Relaxed surfaces of CdGeAs2 (I-42d)

Miller indices refer to the conventional cell with roughly a = 5.9 Å, c = 11.1 Å. A slab's termination, or an adsorbate's site, needn't be the most stable one. Unless it was free, the lattice is the bulk crystal's, which may come from another functional.

A (110) slab with H added as an adsorbate (As8Cd4Ge4H, net moment 1 μB), relaxed in RPBE with the first 8 atoms held:
17
Lattice="7.2364 0 0 -2.0559 6.9382 0 0 0 21.1171" pbc="T T F"
As -0.98 5.886 5.572
As 3.829 2.839 6.035
Cd 3.314 0.152 6.444
Ge 6.09 3.75 6.604
Cd -1.932 6.718 8.021
As 0.317 2.545 8.171
Ge 2.698 3.414 8.185
As 2.74 5.926 8.365
As 3.764 2.442 10.258
As -0.747 6.068 10.438
Cd -0.945 3.36 10.472
Ge 1.659 6.853 10.461
Cd 2.506 3.782 12.224
Ge -1.993 6.771 12.492
As 0.311 2.292 12.626
As 2.757 6.375 12.678
H -0.593 2.653 13.806
